Relaxed structures: Fm-3m MgSe(100) on Cmc21 K2Se3(010)

4 cells of MgSe(100) on 1 of K2Se3(010), with [01-1] along [001]; the film is strained by −1.1% and −1.7% in the plane and +1.0% along its normal. The learned potential PET-MAD placed the film on the substrate, for up to three pairs of terminations. DFT then relaxed up to 6 Å on each side of the interface, with the rest of the substrate held and the rest of the film rigid, and the same atoms of each slab alone.

The interface (20 K, 28 Mg and 58 Se atoms), relaxed in r2SCAN+rVV10:
106
Lattice="7.5783 0 0 0 7.6256 0 0 0 57.6" pbc="T T F"
K 0.161 3.813 7.19
K 5.299 7.622 7.244
Se 2.682 1.891 7.742
Se 2.674 5.745 7.753
Se 1.299 0.01 8.251
Se 5.039 3.814 9.133
Se 6.448 1.935 9.644
Se 6.443 5.692 9.651
K 1.735 3.814 10.333
K 3.77 0.004 10.489
K 0.018 0 12.191
K 5.469 3.813 12.358
Se 2.656 1.946 12.979
Se 2.656 5.679 12.979
Se 1.249 3.813 13.51
Se 5.038 0 14.332
Se 6.445 1.866 14.863
Se 6.445 5.759 14.863
K 1.68 0 15.484
K 3.807 3.813 15.652
K 0.018 3.813 17.371
K 5.469 0 17.539
Se 2.656 1.866 18.159
Se 2.656 5.759 18.159
Se 1.249 0 18.691
Se 5.038 3.813 19.513
Se 6.445 1.946 20.044
Se 6.445 5.679 20.044
K 1.68 3.813 20.664
K 3.807 0 20.832
K 0.018 0 22.552
K 5.469 3.813 22.719
Se 2.656 1.946 23.34
Se 2.656 5.679 23.34
Se 1.249 3.813 23.871
Se 5.038 0 24.693
Se 6.445 1.866 25.224
Se 6.445 5.759 25.224
K 1.68 0 25.845
K 3.807 3.813 26.012
K 0.002 3.813 27.741
K 5.564 0 27.955
Se 2.635 1.866 28.416
Se 2.635 5.762 28.416
Se 1.255 0 29.026
Se 5.22 3.815 30.021
Se 6.493 1.925 30.734
Se 6.493 5.703 30.734
K 3.795 0.001 30.903
K 1.792 3.815 30.923
Se 0.747 0.003 33.583
Mg 6.346 1.933 33.596
Mg 6.347 5.698 33.598
Se 4.346 3.816 33.682
Se 4.454 0.003 33.88
Se 0.678 3.815 33.859
Mg 2.546 1.894 34.13
Mg 2.546 5.737 34.13
Mg 0.621 0.003 36.514
Se 6.348 1.91 36.518
Mg 4.478 3.816 36.498
Se 6.348 5.722 36.518
Mg 4.494 0.003 36.604
Mg 0.625 3.816 36.592
Se 2.55 1.902 36.672
Se 2.55 5.73 36.672
Se 0.659 0.002 39.346
Se 4.448 0.002 39.346
Mg 2.553 1.909 39.346
Mg 6.342 1.909 39.346
Se 0.659 3.815 39.346
Se 4.448 3.815 39.346
Mg 2.553 5.722 39.346
Mg 6.342 5.722 39.346
Mg 0.659 0.002 42.1
Mg 4.448 0.002 42.1
Se 2.553 1.909 42.1
Se 6.342 1.909 42.1
Mg 0.659 3.815 42.1
Mg 4.448 3.815 42.1
Se 2.553 5.722 42.1
Se 6.342 5.722 42.1
Se 0.659 0.002 44.853
Se 4.448 0.002 44.853
Mg 2.553 1.909 44.853
Mg 6.342 1.909 44.853
Se 0.659 3.815 44.853
Se 4.448 3.815 44.853
Mg 2.553 5.722 44.853
Mg 6.342 5.722 44.853
Se 2.553 1.906 47.564
Se 6.342 1.906 47.564
Se 2.553 5.718 47.564
Se 6.342 5.718 47.564
Mg 0.659 0.002 47.676
Mg 4.448 0.002 47.676
Mg 0.659 3.815 47.676
Mg 4.448 3.815 47.676
Mg 2.55 1.907 50.209
Mg 6.339 1.907 50.209
Mg 2.55 5.72 50.209
Mg 6.339 5.72 50.209
Se 0.656 3.811 50.432
Se 4.446 3.811 50.432
Se 0.656 7.624 50.432
Se 4.446 7.624 50.432

The strained slab of Fm-3m MgSe(100) alone (28 Mg and 28 Se atoms), relaxed in r2SCAN+rVV10:
56
Lattice="7.5783 0 0 0 7.6256 0 0 0 30.24" pbc="T T F"
Se 0.661 0.003 6.76
Se 4.45 0.003 6.76
Se 0.661 3.816 6.76
Se 4.45 3.816 6.76
Mg 2.555 1.909 7.008
Mg 6.345 1.909 7.008
Mg 2.556 5.722 7.008
Mg 6.345 5.722 7.008
Mg 0.661 0.003 9.541
Mg 4.451 0.003 9.541
Mg 0.661 3.816 9.541
Mg 4.451 3.816 9.541
Se 2.556 1.909 9.641
Se 6.345 1.909 9.641
Se 2.556 5.722 9.641
Se 6.345 5.722 9.641
Se 0.662 0.004 12.366
Se 4.451 0.004 12.366
Mg 2.556 1.911 12.366
Mg 6.345 1.911 12.366
Se 0.662 3.817 12.366
Se 4.451 3.817 12.366
Mg 2.556 5.724 12.366
Mg 6.345 5.724 12.366
Mg 0.662 0.004 15.12
Mg 4.451 0.004 15.12
Se 2.556 1.911 15.12
Se 6.345 1.911 15.12
Mg 0.662 3.817 15.12
Mg 4.451 3.817 15.12
Se 2.556 5.724 15.12
Se 6.345 5.724 15.12
Se 0.662 0.004 17.873
Se 4.451 0.004 17.873
Mg 2.556 1.911 17.873
Mg 6.345 1.911 17.873
Se 0.662 3.817 17.873
Se 4.451 3.817 17.873
Mg 2.556 5.724 17.873
Mg 6.345 5.724 17.873
Se 2.556 1.908 20.583
Se 6.345 1.908 20.583
Se 2.556 5.721 20.583
Se 6.345 5.721 20.583
Mg 0.662 0.004 20.696
Mg 4.451 0.004 20.696
Mg 0.662 3.817 20.696
Mg 4.451 3.817 20.696
Mg 2.553 1.909 23.228
Mg 6.342 1.909 23.228
Mg 2.553 5.722 23.228
Mg 6.342 5.722 23.228
Se 0.659 0 23.452
Se 4.448 0 23.452
Se 0.659 3.813 23.452
Se 4.448 3.813 23.452

The interface (20 K, 28 Mg and 58 Se atoms), relaxed in r2SCAN+rVV10:
106
Lattice="7.5783 0 0 0 7.6256 0 0 0 57.6" pbc="T T F"
Se 5.345 3.825 6.681
Se 6.534 1.881 7.322
Se 6.546 5.753 7.345
K 1.597 3.813 7.737
K 4.036 0 8.126
K 0.028 0.011 9.897
K 5.506 3.814 9.928
Se 2.672 1.937 10.466
Se 2.664 5.692 10.458
Se 1.284 3.814 11.012
Se 5.038 0 11.894
Se 6.445 1.866 12.426
Se 6.445 5.759 12.426
K 1.68 0 13.046
K 3.807 3.813 13.214
K 0.018 3.813 14.933
K 5.469 0 15.101
Se 2.656 1.866 15.722
Se 2.656 5.759 15.722
Se 1.249 0 16.253
Se 5.038 3.813 17.075
Se 6.445 1.946 17.606
Se 6.445 5.679 17.606
K 1.68 3.813 18.227
K 3.807 0 18.394
K 0.018 0 20.114
K 5.469 3.813 20.281
Se 2.656 1.946 20.902
Se 2.656 5.679 20.902
Se 1.249 3.813 21.433
Se 5.038 0 22.255
Se 6.445 1.866 22.786
Se 6.445 5.759 22.786
K 1.68 0 23.407
K 3.807 3.813 23.575
K 0.018 3.813 25.294
K 5.469 0 25.462
Se 2.656 1.866 26.082
Se 2.656 5.759 26.082
Se 1.243 7.617 26.606
Se 5.103 3.775 27.595
Se 6.515 1.908 28.118
Se 6.446 5.685 28.086
K 1.655 3.782 28.54
K 3.801 0.195 28.609
Se 3.059 5.728 30.665
K 0.101 7.291 30.76
K 5.432 3.545 30.982
Se 2.394 1.943 31.342
Se 1.66 4.222 31.799
Mg 2.281 1.218 34.107
Se 0.335 6.854 34.128
Se 0.234 3.005 34.34
Se 4.221 3.095 34.325
Se 4.156 6.884 34.26
Mg 2.269 4.933 34.389
Mg 6.003 1.108 34.605
Mg 6.037 5.011 34.602
Se 2.234 1.164 37.041
Mg 4.099 6.89 37.028
Mg 0.347 3.048 37.077
Mg 4.131 3.061 37.055
Se 2.228 4.97 37.077
Mg 0.381 6.892 37.068
Se 6.032 1.135 37.185
Se 6.04 4.996 37.177
Mg 2.241 1.16 39.862
Mg 6.03 1.16 39.862
Se 0.346 3.066 39.862
Se 4.135 3.066 39.862
Mg 2.241 4.972 39.862
Mg 6.03 4.972 39.862
Se 0.346 6.879 39.862
Se 4.135 6.879 39.862
Se 2.241 1.16 42.616
Se 6.03 1.16 42.616
Mg 0.346 3.066 42.616
Mg 4.135 3.066 42.616
Se 2.241 4.972 42.616
Se 6.03 4.972 42.616
Mg 0.346 6.879 42.616
Mg 4.135 6.879 42.616
Mg 2.241 1.16 45.369
Mg 6.03 1.16 45.369
Se 0.346 3.066 45.369
Se 4.135 3.066 45.369
Mg 2.241 4.972 45.369
Mg 6.03 4.972 45.369
Se 0.346 6.879 45.369
Se 4.135 6.879 45.369
Se 2.241 1.156 48.08
Se 6.03 1.156 48.08
Se 2.241 4.969 48.08
Se 6.03 4.969 48.08
Mg 0.347 3.066 48.192
Mg 4.136 3.066 48.192
Mg 0.347 6.878 48.192
Mg 4.136 6.878 48.192
Mg 2.237 1.158 50.724
Mg 6.026 1.158 50.724
Mg 2.237 4.971 50.724
Mg 6.026 4.971 50.724
Se 0.344 3.062 50.948
Se 4.133 3.062 50.948
Se 0.344 6.875 50.948
Se 4.133 6.875 50.948
